Relaxed structures from a DFT study of one He atom on free-standing graphene with a ten-atom hole (two fused rings) whose 8 rim atoms each carry one H

They can include metastable forms, forms that only their symmetry keeps from distorting, and reference structures, such as a clean host or a free molecule. Many lattices were held, and may come from another functional. Learned potentials proposed many of the starting structures, and made any amorphous part.

A sheet (86 C, 8 H and 1 He atoms), relaxed in r2SCAN+rVV10:
95
Lattice="14.7362 8.508 0 -14.7362 8.508 0 0 0 14" pbc="T T F"
C -3.089 1.784 4.421
H -0.971 1.915 4.409
H 2.186 1.974 4.424
C -4.318 2.493 4.426
C -1.885 2.496 4.418
C 3.119 2.513 4.426
H 0.618 2.878 4.418
C -6.756 3.901 4.429
C -4.304 3.905 4.426
C -1.847 3.878 4.42
C 3.086 3.904 4.424
C 5.529 3.902 4.426
C 0.618 3.956 4.42
C -7.981 4.607 4.43
C -5.533 4.613 4.428
C -3.075 4.605 4.424
C -0.598 4.613 4.42
C 1.838 4.623 4.422
C 4.306 4.617 4.425
C 6.76 4.61 4.426
C -10.418 6.015 4.433
C -7.975 6.024 4.43
C -5.527 6.025 4.427
C -3.072 6.023 4.425
C -0.612 6.032 4.422
C 1.846 6.037 4.424
C 4.303 6.038 4.425
C 6.759 6.031 4.426
C 9.206 6.022 4.424
C -11.647 6.724 4.435
C -9.203 6.733 4.431
C -6.755 6.733 4.428
C -4.297 6.73 4.426
C -1.843 6.737 4.424
C 0.615 6.739 4.424
C 3.077 6.745 4.425
C 5.529 6.743 4.426
C 7.98 6.735 4.425
C 10.442 6.719 4.423
C -11.631 8.125 4.435
C -9.21 8.147 4.43
C -4.3 8.149 4.426
C -1.843 8.147 4.425
C -6.759 8.152 4.428
C 0.613 8.159 4.425
C 3.075 8.16 4.427
C 5.529 8.158 4.427
C 7.984 8.158 4.426
C 10.454 8.169 4.423
H 12.591 8.389 4.409
H -12.592 8.625 4.438
C -10.454 8.847 4.432
C -7.984 8.857 4.429
C -5.529 8.858 4.427
C -3.075 8.856 4.425
C -0.613 8.857 4.426
C 1.843 8.869 4.427
C 4.3 8.867 4.428
C 6.759 8.864 4.428
C 9.209 8.868 4.426
C 11.631 8.891 4.419
C -10.442 10.297 4.429
C -7.98 10.281 4.428
C -5.529 10.273 4.426
C -3.077 10.271 4.425
C -0.615 10.277 4.427
C 1.843 10.279 4.429
C 4.297 10.286 4.429
C 6.755 10.283 4.429
C 9.203 10.283 4.427
C -9.206 10.994 4.428
C -6.759 10.985 4.426
C -4.303 10.978 4.425
C -1.846 10.979 4.426
C 0.612 10.984 4.429
C 3.072 10.993 4.43
C 5.527 10.991 4.429
C 7.974 10.992 4.429
C -6.76 12.406 4.426
C -4.306 12.399 4.424
C -1.838 12.392 4.425
C 0.598 12.403 4.43
C 3.075 12.411 4.431
C 5.532 12.403 4.43
C -5.529 13.114 4.424
C -3.086 13.112 4.424
C -0.618 13.06 4.427
C 1.847 13.138 4.432
C 4.304 13.111 4.432
H -0.617 14.137 4.427
C -3.119 14.503 4.423
C 1.885 14.52 4.435
H -2.185 15.042 4.422
H 0.972 15.103 4.437
He -1.537 0.995 9.591

A sheet (86 C, 8 H and 1 He atoms), relaxed in r2SCAN+rVV10:
95
Lattice="14.7362 8.508 0 -14.7362 8.508 0 0 0 14" pbc="T T F"
C -3.089 1.784 6.02
H -0.971 1.913 6.005
H 2.187 1.974 6.038
C -4.318 2.493 6.032
C -1.884 2.496 6.016
C 3.119 2.513 6.034
H 0.617 2.879 6.038
C -6.755 3.901 6.041
C -4.303 3.905 6.036
C -1.847 3.878 6.027
C 3.086 3.905 6.035
C 5.529 3.902 6.034
C 0.618 3.957 6.035
C -7.981 4.607 6.041
C -5.532 4.613 6.04
C -3.074 4.605 6.034
C -0.598 4.613 6.031
C 1.839 4.624 6.036
C 4.306 4.617 6.035
C 6.76 4.61 6.035
C -10.418 6.016 6.031
C -7.974 6.024 6.04
C -5.527 6.025 6.04
C -3.072 6.023 6.037
C -0.612 6.032 6.034
C 1.846 6.037 6.035
C 4.303 6.038 6.036
C 6.76 6.032 6.036
C 9.206 6.022 6.033
C -11.647 6.724 6.018
C -9.202 6.733 6.035
C -6.755 6.733 6.04
C -4.297 6.73 6.039
C -1.842 6.737 6.035
C 0.615 6.739 6.035
C 3.078 6.745 6.037
C 5.529 6.743 6.037
C 7.981 6.735 6.035
C 10.442 6.719 6.031
C -11.631 8.126 6.013
C -9.21 8.147 6.033
C -4.3 8.149 6.038
C -1.843 8.147 6.036
C -6.759 8.152 6.038
C 0.613 8.159 6.035
C 3.075 8.16 6.037
C 5.529 8.158 6.038
C 7.985 8.159 6.037
C 10.454 8.169 6.027
H 12.592 8.391 6.004
H -12.592 8.625 6.002
C -10.454 8.847 6.025
C -7.984 8.857 6.036
C -5.529 8.858 6.038
C -3.075 8.856 6.037
C -0.613 8.857 6.035
C 1.844 8.869 6.036
C 4.3 8.867 6.039
C 6.76 8.864 6.039
C 9.21 8.868 6.034
C 11.631 8.89 6.015
C -10.441 10.297 6.03
C -7.98 10.282 6.034
C -5.529 10.273 6.037
C -3.077 10.271 6.036
C -0.615 10.277 6.035
C 1.843 10.28 6.035
C 4.297 10.286 6.039
C 6.755 10.283 6.041
C 9.203 10.283 6.036
C -9.205 10.995 6.032
C -6.759 10.985 6.035
C -4.303 10.978 6.036
C -1.846 10.979 6.035
C 0.612 10.984 6.033
C 3.072 10.993 6.037
C 5.528 10.991 6.041
C 7.975 10.992 6.04
C -6.759 12.407 6.035
C -4.305 12.4 6.035
C -1.838 12.393 6.036
C 0.598 12.403 6.03
C 3.075 12.411 6.033
C 5.533 12.403 6.04
C -5.529 13.114 6.034
C -3.086 13.112 6.036
C -0.618 13.06 6.034
C 1.848 13.138 6.026
C 4.304 13.111 6.035
H -0.617 14.137 6.037
C -3.119 14.503 6.035
C 1.885 14.52 6.013
H -2.186 15.042 6.039
H 0.972 15.103 6.002
He 0.01 16.968 7.998

A sheet (86 C, 8 H and 1 He atoms), relaxed in r2SCAN+rVV10:
95
Lattice="14.7362 8.508 0 -14.7362 8.508 0 0 0 14" pbc="T T F"
He 14.66 8.502 5.988
C -3.089 1.784 7.992
H -0.971 1.913 8.012
H 2.186 1.974 7.953
C -4.318 2.492 7.976
C -1.884 2.496 7.998
C 3.119 2.513 7.958
H 0.617 2.879 7.966
C -6.755 3.9 7.96
C -4.304 3.904 7.97
C -1.847 3.878 7.982
C 3.086 3.904 7.961
C 5.529 3.902 7.962
C 0.618 3.956 7.968
C -7.981 4.607 7.956
C -5.532 4.613 7.962
C -3.075 4.604 7.972
C -0.598 4.613 7.974
C 1.838 4.623 7.964
C 4.306 4.616 7.962
C 6.76 4.61 7.963
C -10.419 6.015 7.958
C -7.975 6.023 7.956
C -5.527 6.024 7.96
C -3.072 6.022 7.966
C -0.612 6.032 7.969
C 1.846 6.037 7.964
C 4.303 6.038 7.962
C 6.759 6.031 7.964
C 9.206 6.021 7.969
C -11.647 6.724 7.964
C -9.203 6.733 7.956
C -6.755 6.733 7.957
C -4.297 6.73 7.962
C -1.842 6.736 7.967
C 0.615 6.739 7.965
C 3.077 6.745 7.962
C 5.529 6.743 7.963
C 7.98 6.734 7.968
C 10.442 6.718 7.974
C -11.631 8.125 7.968
C -9.21 8.147 7.958
C -4.3 8.149 7.961
C -1.843 8.147 7.964
C -6.759 8.152 7.958
C 0.613 8.158 7.963
C 3.075 8.16 7.961
C 5.529 8.158 7.961
C 7.984 8.158 7.967
C 10.454 8.169 7.982
H 12.592 8.39 8.012
H -12.592 8.625 7.975
C -10.454 8.847 7.962
C -7.985 8.857 7.958
C -5.529 8.858 7.959
C -3.075 8.856 7.962
C -0.613 8.857 7.963
C 1.843 8.868 7.961
C 4.3 8.867 7.96
C 6.759 8.864 7.962
C 9.21 8.868 7.972
C 11.631 8.89 7.998
C -10.442 10.297 7.96
C -7.98 10.281 7.96
C -5.529 10.273 7.96
C -3.077 10.271 7.961
C -0.615 10.277 7.961
C 1.842 10.279 7.96
C 4.297 10.286 7.958
C 6.755 10.283 7.96
C 9.203 10.283 7.97
C -9.206 10.994 7.961
C -6.759 10.984 7.961
C -4.303 10.978 7.961
C -1.846 10.979 7.961
C 0.612 10.984 7.96
C 3.072 10.993 7.958
C 5.527 10.991 7.957
C 7.974 10.992 7.963
C -6.76 12.406 7.963
C -4.306 12.399 7.963
C -1.838 12.392 7.96
C 0.598 12.403 7.96
C 3.074 12.411 7.958
C 5.532 12.403 7.956
C -5.529 13.113 7.965
C -3.086 13.111 7.963
C -0.618 13.059 7.958
C 1.847 13.138 7.961
C 4.304 13.111 7.957
H -0.617 14.137 7.953
C -3.119 14.503 7.967
C 1.884 14.52 7.968
H -2.186 15.042 7.964
H 0.971 15.103 7.974
